Relaxed structures from a DFT study of the etch step HF(g) → F (on 1 Hf) + H (on 1 O) (HF splitting its H-F bond, starting over Hf and O) on fluorinated monoclinic HfO2(001), with 7.6 bridging F per nm²

They can include metastable forms and reference structures, such as a clean host or a free molecule. Learned potentials proposed many of the starting structures, and made any amorphous part.

A slab (F17HHf32O56), relaxed in r2SCAN+rVV10 with the first 28 atoms held:
106
Lattice="10.179 0 0 0 10.3684 0 0 0 27.5" pbc="T T F"
F 4.031 1.17 6
F 9.121 1.17 6
F 4.032 6.354 6
F 9.121 6.354 6
O 4.256 3.743 6.235
O 9.346 3.743 6.235
O 4.256 8.927 6.235
O 9.346 8.927 6.235
F 1.398 0.967 6.609
F 6.487 0.967 6.609
F 1.398 6.151 6.609
F 6.488 6.151 6.609
Hf 3.034 4.912 7.149
Hf 8.123 4.912 7.149
Hf 3.034 10.096 7.149
Hf 8.123 10.096 7.149
Hf 0.001 2.387 7.374
Hf 5.09 2.387 7.374
Hf 0 7.572 7.374
Hf 5.09 7.572 7.374
O 1.676 3.53 7.748
O 6.765 3.53 7.748
O 1.676 8.714 7.748
O 6.765 8.714 7.748
O 3.606 1.24 8.466
O 8.695 1.24 8.466
O 3.606 6.424 8.466
O 8.695 6.424 8.466
O 4.039 3.888 8.763
O 9.127 3.888 8.765
O 4.04 9.074 8.774
O 9.123 9.072 8.775
O 0.853 1.595 9.261
O 5.941 1.597 9.274
O 0.855 6.781 9.258
O 5.942 6.785 9.261
Hf 2.462 2.769 9.659
Hf 7.551 2.776 9.663
Hf 2.461 7.958 9.662
Hf 7.542 7.967 9.675
Hf 4.723 0.218 10.131
Hf 9.796 0.226 10.111
Hf 4.709 5.407 10.102
Hf 9.788 5.416 10.109
O 1.262 4.213 10.441
O 6.355 4.215 10.446
O 1.275 9.407 10.444
O 6.369 9.404 10.479
O 3.141 6.502 11.044
O 3.139 1.323 11.07
O 8.227 1.322 11.06
O 8.223 6.516 11.057
O 3.61 3.841 11.325
O 8.695 3.846 11.331
O 3.619 9.024 11.35
O 8.718 9.042 11.367
O 0.399 0.95 11.945
O 0.392 6.144 11.933
O 5.492 6.139 11.94
O 5.473 0.934 11.991
Hf 7.141 4.942 12.283
Hf 2.047 4.964 12.252
Hf 2.042 10.123 12.28
Hf 7.176 10.144 12.352
Hf 4.276 2.398 12.727
Hf 9.336 2.369 12.729
Hf 4.331 7.585 12.729
Hf 9.382 7.6 12.748
O 0.792 3.585 13.122
O 5.874 3.573 13.116
O 0.881 8.691 13.098
O 5.942 8.746 13.143
O 7.758 1.33 13.649
O 2.75 6.465 13.618
O 7.802 6.476 13.638
O 2.675 1.283 13.687
O 3.129 3.942 13.878
O 8.231 3.943 13.901
O 3.198 9.126 13.93
O 8.3 9.137 13.99
O 10.125 1.672 14.595
O 0.018 6.758 14.621
O 4.964 1.694 14.701
O 5.083 6.845 14.66
Hf 1.589 2.819 14.911
Hf 6.736 2.752 15.001
Hf 1.69 7.875 14.99
Hf 6.804 7.97 15.021
Hf 3.72 0.205 15.245
Hf 3.755 5.42 15.232
Hf 8.798 5.431 15.246
Hf 8.871 0.317 15.563
F 0.318 9.206 15.69
F 5.365 9.427 15.735
F 0.296 4.216 15.763
F 5.391 4.232 15.778
O 2.29 1.296 16.245
O 7.381 1.382 16.19
O 2.514 6.533 16.177
O 7.595 6.594 16.18
F 2.777 3.852 16.31
F 7.858 3.94 16.363
F 2.767 9.14 16.402
F 7.783 9.139 16.464
H 1.577 0.898 16.79
F 9.963 0.803 17.119
